Relaxed structures: MoV3S8

In MoV3S8, one S atom in 16 (site 5 of 8) was replaced by N or As. All runs used one cell of 24 atoms, in which the atoms and the lattice relaxed.

MoV3S8 (P1), spin-polarized, relaxed in rVV10:
24
Lattice="0.0015 6.43 0.0001 0.379 3.215 -5.5651 -11.9976 -1.6104 0.1294" pbc="T T T"
S -7.182 4.821 -5.175
S -7.182 8.036 -5.175
S -4.124 4.821 -4.968
S -4.123 8.036 -4.968
Mo -5.721 3.214 -4.102
Mo -5.72 6.429 -4.102
S -1.244 3.215 -3.812
S -1.243 6.43 -3.812
S -10.263 1.604 -3.483
S -10.263 4.819 -3.483
V 0.178 1.607 -2.785
V 0.179 4.822 -2.785
S -7.351 3.214 -2.317
S -7.35 6.429 -2.317
S -4.341 3.214 -2.113
S -4.341 6.429 -2.113
V -5.91 1.606 -1.339
V -5.909 4.821 -1.339
S -1.434 1.608 -1.033
S -1.433 4.823 -1.033
S -10.458 -0.003 -0.7
S -10.458 3.212 -0.699
V -0.015 0 -0.002
V -0.014 3.215 -0.002

N substituting for S (site 5 of 8) in MoV3S8 (P1), 1 in 16, spin-polarized, relaxed in rVV10:
24
Lattice="-0.0004 6.3853 0 0.3847 3.1926 -5.5248 -12.0486 -1.5954 0.1393" pbc="T T T"
S -7.209 4.797 -5.136
S -7.21 7.975 -5.135
S -4.128 4.787 -4.918
S -4.132 7.986 -4.918
Mo -5.743 3.194 -4.066
Mo -5.729 6.385 -4.062
S -1.162 3.197 -3.788
S -1.163 6.38 -3.789
S -10.254 1.599 -3.444
S -10.253 4.787 -3.444
V -11.801 6.385 -2.625
V -11.792 3.194 -2.542
S -7.38 3.193 -2.289
S -7.368 6.386 -2.294
S -4.356 3.194 -2.089
S -4.348 6.386 -2.084
V -5.919 1.597 -1.319
V -5.92 4.79 -1.319
S -1.356 1.596 -1.022
S -1.585 4.788 -1.045
S -10.453 0 -0.677
N -11.163 3.193 -0.729
V -11.98 1.667 0.099
V -11.981 4.719 0.099

As substituting for S (site 5 of 8) in MoV3S8 (P1), 1 in 16, spin-polarized, relaxed in rVV10:
24
Lattice="-0.0045 6.4642 -0.0003 0.3663 3.2321 -5.5965 -11.861 -1.6079 0.1185" pbc="T T T"
V 0.326 3.269 -5.587
V 0.326 6.429 -5.587
S -7.124 4.861 -5.205
S -7.127 8.071 -5.206
S -4.083 4.848 -4.996
S -4.085 8.088 -5
Mo -5.681 3.235 -4.125
Mo -5.669 6.468 -4.121
S -1.27 3.225 -3.835
S -1.272 6.472 -3.836
S -10.152 1.627 -3.528
S -10.153 4.857 -3.527
V 0.147 4.849 -2.853
V 0.16 8.081 -2.809
S -7.288 3.234 -2.312
S -7.295 6.467 -2.327
S -4.294 3.239 -2.13
S -4.29 6.466 -2.126
V -5.849 1.614 -1.344
V -5.855 4.856 -1.344
S -1.451 1.617 -1.052
S -1.347 4.848 -1.037
S -10.339 0.01 -0.725
As -10.18 3.243 -0.721
